Relaxed structures: F-43m BAs(111)A on I41/amd HfSiO4(100)

8 cells of BAs(111)A on 2 of HfSiO4(100), with [10-1] along [010]; the film is strained by +1.8% and −3.0% in the plane and +0.3% along its normal. The learned potential PET-MAD placed the film on the substrate, for up to three pairs of terminations. DFT then relaxed up to 6 Å on each side of the interface, with the rest of the substrate held and the rest of the film rigid, and the same atoms of each slab alone.

The interface (64 As, 64 B, 24 Hf, 96 O and 24 Si atoms), relaxed in r2SCAN+rVV10:
272
Lattice="0 6.557 0 -11.925 0 0 0 0 56" pbc="T T F"
O -6.214 0.001 7.36
O -0.252 0.001 7.36
O -7.203 3.277 7.36
O -1.241 3.277 7.36
O -8.563 1.182 8.413
O -2.6 1.182 8.413
O -10.816 2.094 8.411
O -4.853 2.094 8.411
Si -5.999 3.277 8.416
Si -0.037 3.277 8.416
O -10.817 4.462 8.411
O -4.854 4.462 8.411
O -8.564 5.371 8.411
O -2.601 5.371 8.411
Si -7.418 6.555 8.417
Si -1.455 6.555 8.417
Hf -8.875 3.277 8.594
Hf -2.912 3.277 8.594
Hf -10.506 6.556 8.593
Hf -4.543 6.556 8.593
O -6.978 3.279 9.766
O -1.015 3.279 9.766
O -6.438 6.555 9.765
O -0.475 6.555 9.765
O -9.338 3.279 10.613
O -3.375 3.279 10.613
O -10.043 6.555 10.614
O -4.08 6.555 10.614
Hf -5.984 0 11.817
Hf -0.022 0 11.817
O -7.882 1.214 11.828
O -1.919 1.214 11.828
O -11.498 2.063 11.829
O -5.535 2.063 11.829
Si -10.425 3.277 11.825
Hf -7.432 3.279 11.817
Si -4.463 3.277 11.825
Hf -1.469 3.279 11.817
O -11.497 4.492 11.829
O -5.534 4.492 11.829
O -7.881 5.342 11.828
O -1.919 5.342 11.828
Si -8.953 6.556 11.825
Si -2.991 6.556 11.825
O -10.021 0 13.04
O -4.058 0 13.04
O -9.358 3.279 13.04
O -3.395 3.279 13.04
O -6.376 0 13.892
O -0.414 0 13.892
O -7.039 3.279 13.892
O -1.077 3.279 13.892
Hf -10.434 0 15.105
Si -7.453 0 15.105
Hf -4.472 0 15.105
Si -1.491 0 15.105
O -8.53 1.213 15.105
O -2.567 1.213 15.105
O -10.848 2.065 15.105
O -4.886 2.065 15.105
Hf -8.944 3.279 15.105
Si -5.963 3.279 15.105
Hf -2.981 3.279 15.105
Si 0 3.279 15.105
O -10.848 4.492 15.105
O -4.886 4.492 15.105
O -8.53 5.344 15.105
O -2.567 5.344 15.105
O -6.376 0 16.319
O -0.414 0 16.319
O -7.039 3.279 16.319
O -1.077 3.279 16.319
O -10.021 0 17.171
O -4.058 0 17.171
O -9.358 3.279 17.171
O -3.395 3.279 17.171
Si -8.944 0 18.384
Hf -5.963 0 18.384
Si -2.981 0 18.384
Hf 0 0 18.384
O -7.867 1.213 18.384
O -1.904 1.213 18.384
O -11.511 2.065 18.384
O -5.549 2.065 18.384
Si -10.434 3.279 18.384
Hf -7.453 3.279 18.384
Si -4.472 3.279 18.384
Hf -1.491 3.279 18.384
O -11.511 4.492 18.384
O -5.549 4.492 18.384
O -7.867 5.344 18.384
O -1.904 5.344 18.384
O -10.021 0 19.597
O -4.058 0 19.597
O -9.358 3.279 19.597
O -3.395 3.279 19.597
O -6.376 0 20.449
O -0.414 0 20.449
O -7.039 3.279 20.449
O -1.077 3.279 20.449
O -2.569 1.21 21.636
Hf -2.988 3.274 21.645
Hf -10.453 0.009 21.67
Si -7.45 0.007 21.663
Hf -4.464 0.01 21.659
O -8.528 1.214 21.663
O -10.85 2.073 21.657
O -4.885 2.079 21.659
Si -11.923 3.281 21.659
Hf -8.931 3.28 21.678
Si -5.976 3.286 21.68
O -10.855 4.497 21.682
O -4.889 4.496 21.675
O -8.522 5.35 21.679
O -2.568 5.34 21.674
Si -1.488 6.556 21.667
O -0.436 0.013 22.884
O -6.344 0.056 22.864
O -7.052 3.258 22.89
O -1.073 3.258 22.883
O -10.035 0.096 23.731
O -4.044 0.065 23.744
O -3.35 3.171 23.73
O -9.363 3.256 23.744
O -7.85 5.379 24.641
O -5.484 4.483 24.654
Si -8.877 0.044 24.846
Si -4.488 3.243 24.875
Si -10.469 3.274 24.902
Hf -1.494 3.251 24.913
O -11.547 4.473 24.919
O -1.919 5.298 24.941
Hf -5.978 6.505 24.911
Si -2.959 6.531 24.943
O -7.801 1.234 25.009
O -11.55 2.076 24.998
O -5.578 2.066 25.041
Hf -7.4 3.375 25.047
Hf -11.888 6.542 25.04
O -1.903 1.192 25.053
O -9.424 3.307 26.148
O -3.455 3.262 26.13
O -4.083 6.431 26.128
O -9.858 6.49 26.121
B -6.781 4.655 27.375
B -0.222 6.473 27.42
B -9.779 3.235 27.586
B -3.701 3.183 27.616
B -3.909 6.374 27.617
B -9.577 6.522 27.596
As -10.807 1.462 28.246
As -7.648 6.424 28.178
As -4.752 1.526 28.287
As -7.84 3.104 28.316
As -1.768 3.517 28.257
As -4.91 4.714 28.265
As -10.757 4.969 28.267
As -1.96 6.038 28.34
B -10.785 1.52 30.314
B -4.796 1.525 30.326
B -1.797 3.186 30.32
B -10.767 4.832 30.324
B -4.834 4.771 30.336
B -7.758 6.436 30.273
B -7.79 3.15 30.35
B -1.87 6.394 30.357
As -8.81 1.502 31.011
As -2.824 1.526 30.999
As -5.83 3.143 31.042
As -11.767 3.173 31.021
As -8.795 4.807 31.015
As -11.804 6.444 31.029
As -5.811 6.437 31.02
As -2.868 4.773 31.064
B -8.809 1.523 33.092
B -2.846 1.523 33.092
B -11.79 3.162 33.092
B -5.827 3.162 33.092
B -8.809 4.801 33.092
B -2.846 4.801 33.092
B -11.79 6.441 33.092
B -5.827 6.441 33.092
As -6.838 1.523 33.787
As -0.875 1.523 33.787
As -9.819 3.163 33.787
As -3.857 3.163 33.787
As -6.838 4.802 33.787
As -0.875 4.802 33.787
As -9.819 6.441 33.787
As -3.857 6.441 33.787
B -6.821 1.523 35.858
B -0.859 1.523 35.858
B -9.802 3.162 35.858
B -3.84 3.162 35.858
B -6.821 4.801 35.858
B -0.859 4.801 35.858
B -9.802 6.441 35.858
B -3.84 6.441 35.858
As -10.813 1.523 36.554
As -4.851 1.523 36.554
As -7.832 3.163 36.554
As -1.869 3.163 36.554
As -10.813 4.802 36.554
As -4.851 4.802 36.554
As -7.832 6.441 36.554
As -1.869 6.441 36.554
B -10.796 1.523 38.626
B -4.834 1.523 38.626
B -7.815 3.162 38.626
B -1.852 3.162 38.626
B -10.796 4.801 38.626
B -4.834 4.801 38.626
B -7.815 6.441 38.626
B -1.852 6.441 38.626
As -8.825 1.523 39.321
As -2.863 1.523 39.321
As -11.807 3.163 39.321
As -5.844 3.163 39.321
As -8.825 4.802 39.321
As -2.863 4.802 39.321
As -11.807 6.441 39.321
As -5.844 6.441 39.321
B -8.809 1.523 41.393
B -2.846 1.523 41.393
B -11.79 3.162 41.393
B -5.827 3.162 41.393
B -8.809 4.801 41.393
B -2.846 4.801 41.393
B -11.79 6.441 41.393
B -5.827 6.441 41.393
As -6.838 1.523 42.089
As -0.875 1.523 42.089
As -9.819 3.163 42.089
As -3.857 3.163 42.089
As -6.838 4.802 42.089
As -0.875 4.802 42.089
As -9.819 6.441 42.089
As -3.857 6.441 42.089
B -0.885 1.521 44.137
B -6.847 4.8 44.137
B -6.837 1.519 44.16
B -9.835 3.17 44.161
B -3.872 3.15 44.16
B -0.874 4.798 44.16
B -9.834 6.428 44.16
B -3.872 6.448 44.161
As -10.837 1.521 44.807
As -7.868 3.155 44.805
As -1.907 3.168 44.804
As -4.874 4.8 44.807
As -7.87 6.447 44.804
As -1.906 6.434 44.805
As -4.878 1.523 44.961
As -10.841 4.802 44.961
B -10.792 1.521 46.832
B -7.915 3.093 46.825
B -1.954 3.231 46.823
B -4.829 4.8 46.832
B -1.952 6.372 46.825
B -7.917 6.509 46.823
B -4.892 1.522 47.316
B -10.854 4.801 47.316
As -0.022 0.001 47.641
As -0.023 3.047 47.636
As -5.984 3.279 47.641
As -5.985 6.325 47.636
As -8.893 1.524 47.75
As -2.771 1.525 47.659
As -8.733 4.804 47.659
As -2.93 4.803 47.75
B -0.959 1.522 48.698
B -6.922 4.8 48.698

The strained slab of F-43m BAs(111)A alone (64 As and 64 B atoms), relaxed in r2SCAN+rVV10:
128
Lattice="0 6.557 0 -11.925 0 0 0 0 34.56" pbc="T T F"
B -3.451 0.084 7.001
As -4.649 1.641 7.011
B -0.584 1.64 6.988
B -3.451 3.197 7.002
B -9.413 3.364 7.002
As -10.612 4.92 7.011
B -6.547 4.92 6.988
B -9.414 6.476 7.002
As -7.439 0.13 7.102
As -7.438 3.151 7.102
As -1.476 3.407 7.102
As -1.476 6.429 7.101
As -10.46 1.642 7.232
As -4.497 4.919 7.232
B -7.442 0.018 9.246
B -4.463 1.641 9.217
B -7.443 3.264 9.246
B -1.48 3.296 9.246
B -10.426 4.92 9.218
B -1.48 6.542 9.245
B -10.437 1.641 9.344
B -4.474 4.919 9.344
As -5.484 0.02 9.948
As -2.49 1.641 9.921
As -11.447 3.299 9.948
As -5.485 3.262 9.948
As -8.452 4.92 9.921
As -11.447 6.541 9.948
As -8.46 1.641 9.956
As -2.497 4.919 9.956
B -11.453 0.002 12.014
B -5.491 0.002 12.014
B -8.472 1.641 12.014
B -2.51 1.641 12.014
B -11.453 3.28 12.014
B -5.491 3.28 12.014
B -8.472 4.92 12.014
B -2.51 4.92 12.014
As -9.483 0.003 12.709
As -3.52 0.003 12.709
As -6.501 1.642 12.709
As -0.539 1.642 12.709
As -9.483 3.281 12.709
As -3.52 3.281 12.709
As -6.501 4.92 12.709
As -0.539 4.92 12.709
B -9.466 0.002 14.781
B -3.503 0.002 14.781
B -6.484 1.641 14.781
B -0.522 1.641 14.781
B -9.466 3.28 14.781
B -3.503 3.28 14.781
B -6.484 4.92 14.781
B -0.522 4.92 14.781
As -7.495 0.003 15.477
As -1.533 0.003 15.477
As -10.476 1.642 15.477
As -4.514 1.642 15.477
As -7.495 3.281 15.477
As -1.533 3.281 15.477
As -10.476 4.92 15.477
As -4.514 4.92 15.477
B -7.478 0.002 17.548
B -1.516 0.002 17.548
B -10.46 1.641 17.548
B -4.497 1.641 17.548
B -7.478 3.28 17.548
B -1.516 3.28 17.548
B -10.46 4.92 17.548
B -4.497 4.92 17.548
As -11.47 0.003 18.244
As -5.508 0.003 18.244
As -8.489 1.642 18.244
As -2.526 1.642 18.244
As -11.47 3.281 18.244
As -5.508 3.281 18.244
As -8.489 4.92 18.244
As -2.526 4.92 18.244
B -11.453 0.002 20.315
B -5.491 0.002 20.315
B -8.472 1.641 20.315
B -2.51 1.641 20.315
B -11.453 3.28 20.315
B -5.491 3.28 20.315
B -8.472 4.92 20.315
B -2.51 4.92 20.315
As -9.483 0.003 21.011
As -3.52 0.003 21.011
As -6.501 1.642 21.011
As -0.539 1.642 21.011
As -9.483 3.281 21.011
As -3.52 3.281 21.011
As -6.501 4.92 21.011
As -0.539 4.92 21.011
B -3.536 0.009 23.084
B -6.5 1.638 23.082
B -0.548 1.64 23.059
B -9.498 3.288 23.084
B -3.535 3.268 23.082
B -6.511 4.918 23.059
B -0.537 4.916 23.082
B -9.497 6.547 23.082
As -7.533 0.008 23.727
As -10.5 1.64 23.729
As -7.532 3.274 23.727
As -1.57 3.287 23.727
As -4.538 4.918 23.729
As -1.569 6.552 23.727
As -4.542 1.641 23.883
As -10.504 4.92 23.883
B -7.58 0.071 25.745
B -7.578 3.212 25.748
B -1.618 3.349 25.745
B -1.616 6.49 25.748
B -10.455 1.64 25.755
B -4.493 4.918 25.755
B -4.555 1.641 26.238
B -10.518 4.919 26.238
As -11.61 0.119 26.563
As -2.434 1.643 26.581
As -11.611 3.165 26.559
As -5.648 3.398 26.563
As -8.397 4.922 26.581
As -5.649 6.444 26.559
As -8.556 1.643 26.672
As -2.594 4.921 26.672
B -0.623 1.64 27.62
B -6.585 4.918 27.62

The interface (64 As, 64 B, 24 Hf, 96 O and 24 Si atoms), relaxed in r2SCAN+rVV10:
272
Lattice="0 6.557 0 -11.925 0 0 0 0 56" pbc="T T F"
O -6.214 0.001 6.96
O -0.252 0.001 6.96
O -7.203 3.277 6.96
O -1.241 3.277 6.96
O -8.563 1.182 8.013
O -2.6 1.182 8.013
O -10.816 2.094 8.011
O -4.853 2.094 8.011
Si -5.999 3.277 8.016
Si -0.037 3.277 8.016
O -10.817 4.462 8.011
O -4.854 4.462 8.011
O -8.564 5.371 8.011
O -2.601 5.371 8.011
Si -7.418 6.555 8.017
Si -1.455 6.555 8.017
Hf -8.875 3.277 8.194
Hf -2.912 3.277 8.194
Hf -10.506 6.556 8.193
Hf -4.543 6.556 8.193
O -6.978 3.279 9.366
O -1.015 3.279 9.366
O -6.438 6.555 9.365
O -0.475 6.555 9.365
O -9.338 3.279 10.212
O -3.375 3.279 10.212
O -10.043 6.555 10.213
O -4.08 6.555 10.213
Hf -5.984 0 11.416
Hf -0.022 0 11.416
O -7.882 1.214 11.428
O -1.919 1.214 11.428
O -11.498 2.063 11.429
O -5.535 2.063 11.429
Si -10.425 3.277 11.425
Hf -7.432 3.279 11.416
Si -4.463 3.277 11.425
Hf -1.469 3.279 11.416
O -11.497 4.492 11.429
O -5.534 4.492 11.429
O -7.881 5.342 11.428
O -1.919 5.342 11.428
Si -8.953 6.556 11.425
Si -2.991 6.556 11.425
O -10.021 0 12.64
O -4.058 0 12.64
O -9.358 3.279 12.64
O -3.395 3.279 12.64
O -6.376 0 13.492
O -0.414 0 13.492
O -7.039 3.279 13.492
O -1.077 3.279 13.492
Hf -10.434 0 14.705
Si -7.453 0 14.705
Hf -4.472 0 14.705
Si -1.491 0 14.705
O -8.53 1.213 14.705
O -2.567 1.213 14.705
O -10.848 2.065 14.705
O -4.886 2.065 14.705
Hf -8.944 3.279 14.705
Si -5.963 3.279 14.705
Hf -2.981 3.279 14.705
Si 0 3.279 14.705
O -10.848 4.492 14.705
O -4.886 4.492 14.705
O -8.53 5.344 14.705
O -2.567 5.344 14.705
O -6.376 0 15.919
O -0.414 0 15.919
O -7.039 3.279 15.919
O -1.077 3.279 15.919
O -10.021 0 16.77
O -4.058 0 16.77
O -9.358 3.279 16.77
O -3.395 3.279 16.77
Si -8.944 0 17.984
Hf -5.963 0 17.984
Si -2.981 0 17.984
Hf 0 0 17.984
O -7.867 1.213 17.984
O -1.904 1.213 17.984
O -11.511 2.065 17.984
O -5.549 2.065 17.984
Si -10.434 3.279 17.984
Hf -7.453 3.279 17.984
Si -4.472 3.279 17.984
Hf -1.491 3.279 17.984
O -11.511 4.492 17.984
O -5.549 4.492 17.984
O -7.867 5.344 17.984
O -1.904 5.344 17.984
O -10.021 0 19.197
O -4.058 0 19.197
O -9.358 3.279 19.197
O -3.395 3.279 19.197
O -6.376 0 20.049
O -0.414 0 20.049
O -7.039 3.279 20.049
O -1.077 3.279 20.049
Hf -10.42 0 21.262
Si -7.442 0 21.267
Hf -4.458 0 21.262
Si -1.48 0 21.267
O -8.514 1.218 21.264
O -2.551 1.218 21.264
O -10.854 2.066 21.263
O -4.892 2.066 21.263
Hf -8.965 3.279 21.277
Si -5.964 3.279 21.255
Hf -3.002 3.279 21.277
Si -0.002 3.279 21.255
O -10.854 4.491 21.263
O -4.892 4.491 21.263
O -8.514 5.339 21.264
O -2.551 5.339 21.264
O -6.345 0 22.468
O -0.383 0 22.468
O -7.044 3.279 22.476
O -1.081 3.279 22.476
O -9.969 0 23.305
O -4.006 0 23.305
O -9.404 3.279 23.358
O -3.442 3.279 23.358
Hf -11.827 0 24.515
Hf -5.864 0 24.515
O -7.817 1.203 24.543
O -1.855 1.203 24.543
Hf -7.46 3.279 24.483
Hf -1.497 3.279 24.483
O -7.817 5.354 24.545
O -1.854 5.354 24.545
Si -8.93 0 24.592
Si -2.968 0 24.592
O -11.505 2.099 24.728
O -5.543 2.099 24.728
Si -10.352 3.279 24.717
Si -4.389 3.279 24.717
O -11.505 4.459 24.729
O -5.543 4.459 24.729
O -10.059 0 25.727
O -4.096 0 25.727
O -9.134 3.279 25.787
O -3.172 3.279 25.787
As -6.591 0.005 27.222
As -0.628 0.005 27.222
B -8.328 0.005 28.646
B -2.366 0.005 28.646
B -11.713 1.438 28.654
B -5.75 1.438 28.654
B -11.714 5.129 28.654
B -5.751 5.129 28.654
B -8.671 3.284 28.885
B -2.709 3.284 28.885
As -9.628 1.56 29.138
As -3.665 1.56 29.138
As -9.629 5.008 29.138
As -3.666 5.008 29.138
As -6.641 3.284 29.17
As -0.678 3.284 29.17
As -6.638 0.006 29.789
As -0.675 0.006 29.789
B -9.622 1.635 31.35
B -3.66 1.635 31.35
B -9.622 4.933 31.35
B -3.659 4.933 31.35
B -6.644 3.284 31.354
B -0.681 3.284 31.354
B -6.635 0.006 31.721
B -0.672 0.006 31.721
As -10.633 3.284 32.05
As -4.671 3.284 32.05
As -7.672 1.676 32.145
As -1.71 1.676 32.145
As -7.672 4.892 32.145
As -1.709 4.892 32.145
As -10.599 0.005 32.15
As -4.636 0.006 32.15
B -10.641 0.006 34.2
B -4.678 0.006 34.2
B -7.66 1.645 34.2
B -1.697 1.645 34.2
B -10.641 3.284 34.2
B -4.678 3.284 34.2
B -7.66 4.923 34.2
B -1.697 4.923 34.2
As -8.671 0.006 34.896
As -2.708 0.006 34.896
As -11.652 1.645 34.896
As -5.689 1.645 34.896
As -8.671 3.285 34.896
As -2.708 3.285 34.896
As -11.652 4.924 34.896
As -5.689 4.924 34.896
B -8.653 0.006 36.967
B -2.691 0.006 36.967
B -11.635 1.645 36.967
B -5.672 1.645 36.967
B -8.653 3.284 36.967
B -2.691 3.284 36.967
B -11.635 4.923 36.967
B -5.672 4.923 36.967
As -6.683 0.006 37.663
As -0.721 0.006 37.663
As -9.664 1.645 37.663
As -3.702 1.645 37.663
As -6.683 3.285 37.663
As -0.721 3.285 37.663
As -9.664 4.924 37.663
As -3.702 4.924 37.663
B -6.666 0.006 39.734
B -0.704 0.006 39.734
B -9.647 1.645 39.734
B -3.685 1.645 39.734
B -6.666 3.284 39.734
B -0.704 3.284 39.734
B -9.647 4.923 39.734
B -3.685 4.923 39.734
As -10.658 0.006 40.43
As -4.696 0.006 40.43
As -7.677 1.645 40.43
As -1.714 1.645 40.43
As -10.658 3.285 40.43
As -4.696 3.285 40.43
As -7.677 4.924 40.43
As -1.714 4.924 40.43
B -10.641 0.006 42.501
B -4.678 0.006 42.501
B -7.66 1.645 42.501
B -1.697 1.645 42.501
B -10.641 3.284 42.501
B -4.678 3.284 42.501
B -7.66 4.923 42.501
B -1.697 4.923 42.501
As -8.671 0.006 43.197
As -2.708 0.006 43.197
As -11.652 1.645 43.197
As -5.689 1.645 43.197
As -8.671 3.285 43.197
As -2.708 3.285 43.197
As -11.652 4.924 43.197
As -5.689 4.924 43.197
B -5.712 1.643 45.155
B -11.674 4.922 45.155
B -8.688 0.003 45.313
B -2.723 0.004 45.314
B -11.649 1.643 45.305
B -8.686 3.282 45.314
B -2.726 3.282 45.313
B -5.686 4.921 45.305
As -6.694 0.033 45.971
As -9.69 1.645 46.006
As -3.794 1.645 45.975
As -6.691 3.259 45.972
As -0.731 3.312 45.971
As -9.756 4.924 45.975
As -3.728 4.924 46.006
As -0.729 6.537 45.972
B -4.669 1.644 47.847
B -10.632 4.922 47.847
B -6.269 0.721 47.864
B -6.266 2.567 47.866
B -0.306 3.999 47.864
B -0.304 5.845 47.866
B -9.664 1.642 48.048
B -3.701 4.921 48.048
As -7.735 1.65 49.028
As -1.773 4.928 49.028
As -10.677 0.051 49.059
As -10.68 3.239 49.054
As -4.715 3.329 49.059
As -4.717 6.518 49.054

The strained slab of F-43m BAs(111)A alone (64 As and 64 B atoms), relaxed in r2SCAN+rVV10:
128
Lattice="0 6.557 0 -11.925 0 0 0 0 35.84" pbc="T T F"
As -6.6 3.285 6.944
As -0.638 3.285 6.945
B -11.71 1.847 8.46
B -5.748 1.846 8.46
B -8.328 3.286 8.471
B -2.365 3.286 8.472
B -11.71 4.724 8.46
B -5.748 4.724 8.46
B -8.655 0.007 8.77
B -2.693 0.007 8.77
As -6.628 0.007 8.999
As -0.666 0.007 8.999
As -9.621 1.729 8.981
As -3.659 1.729 8.981
As -9.622 4.842 8.981
As -3.66 4.842 8.981
As -6.627 3.285 9.573
As -0.664 3.286 9.573
B -6.634 0.007 11.184
B -0.672 0.007 11.185
B -9.614 1.655 11.192
B -3.651 1.655 11.193
B -9.614 4.915 11.192
B -3.651 4.915 11.192
B -6.625 3.285 11.52
B -0.662 3.285 11.521
As -10.626 0.006 11.882
As -4.664 0.006 11.882
As -7.659 1.619 11.966
As -1.697 1.619 11.966
As -10.597 3.285 11.975
As -4.635 3.285 11.975
As -7.659 4.952 11.966
As -1.697 4.952 11.966
B -10.636 0.006 14.025
B -4.673 0.006 14.025
B -7.654 1.646 14.025
B -1.692 1.646 14.025
B -10.636 3.285 14.025
B -4.673 3.285 14.025
B -7.654 4.924 14.025
B -1.692 4.924 14.025
As -8.665 0.007 14.72
As -2.703 0.007 14.72
As -11.646 1.646 14.72
As -5.684 1.646 14.72
As -8.665 3.286 14.72
As -2.703 3.286 14.72
As -11.646 4.925 14.72
As -5.684 4.925 14.72
B -8.648 0.006 16.792
B -2.686 0.006 16.792
B -11.629 1.646 16.792
B -5.667 1.646 16.792
B -8.648 3.285 16.792
B -2.686 3.285 16.792
B -11.629 4.924 16.792
B -5.667 4.924 16.792
As -6.678 0.007 17.488
As -0.715 0.007 17.488
As -9.659 1.646 17.488
As -3.696 1.646 17.488
As -6.678 3.286 17.488
As -0.715 3.286 17.488
As -9.659 4.925 17.488
As -3.696 4.925 17.488
B -6.661 0.006 19.559
B -0.698 0.006 19.559
B -9.642 1.646 19.559
B -3.679 1.646 19.559
B -6.661 3.285 19.559
B -0.698 3.285 19.559
B -9.642 4.924 19.559
B -3.679 4.924 19.559
As -10.653 0.007 20.255
As -4.69 0.007 20.255
As -7.671 1.646 20.255
As -1.709 1.646 20.255
As -10.653 3.286 20.255
As -4.69 3.286 20.255
As -7.671 4.925 20.255
As -1.709 4.925 20.255
B -10.636 0.006 22.326
B -4.673 0.006 22.326
B -7.654 1.646 22.326
B -1.692 1.646 22.326
B -10.636 3.285 22.326
B -4.673 3.285 22.326
B -7.654 4.924 22.326
B -1.692 4.924 22.326
As -8.665 0.007 23.022
As -2.703 0.007 23.022
As -11.646 1.646 23.022
As -5.684 1.646 23.022
As -8.665 3.286 23.022
As -2.703 3.286 23.022
As -11.646 4.925 23.022
As -5.684 4.925 23.022
B -5.706 1.644 24.98
B -11.669 4.923 24.98
B -8.683 0.004 25.138
B -2.718 0.005 25.139
B -11.643 1.644 25.13
B -8.68 3.283 25.139
B -2.72 3.283 25.138
B -5.681 4.922 25.13
As -6.688 0.034 25.796
As -9.685 1.646 25.831
As -3.788 1.646 25.8
As -6.686 3.26 25.797
As -0.726 3.312 25.796
As -9.751 4.925 25.8
As -3.722 4.925 25.831
As -0.723 6.538 25.797
B -6.263 0.722 27.689
B -4.664 1.645 27.672
B -6.261 2.568 27.691
B -0.301 4 27.689
B -10.626 4.923 27.672
B -0.298 5.846 27.691
B -9.659 1.643 27.873
B -3.696 4.922 27.873
As -10.672 0.052 28.883
As -7.73 1.651 28.853
As -10.674 3.24 28.879
As -4.709 3.33 28.883
As -1.768 4.929 28.853
As -4.712 6.519 28.879
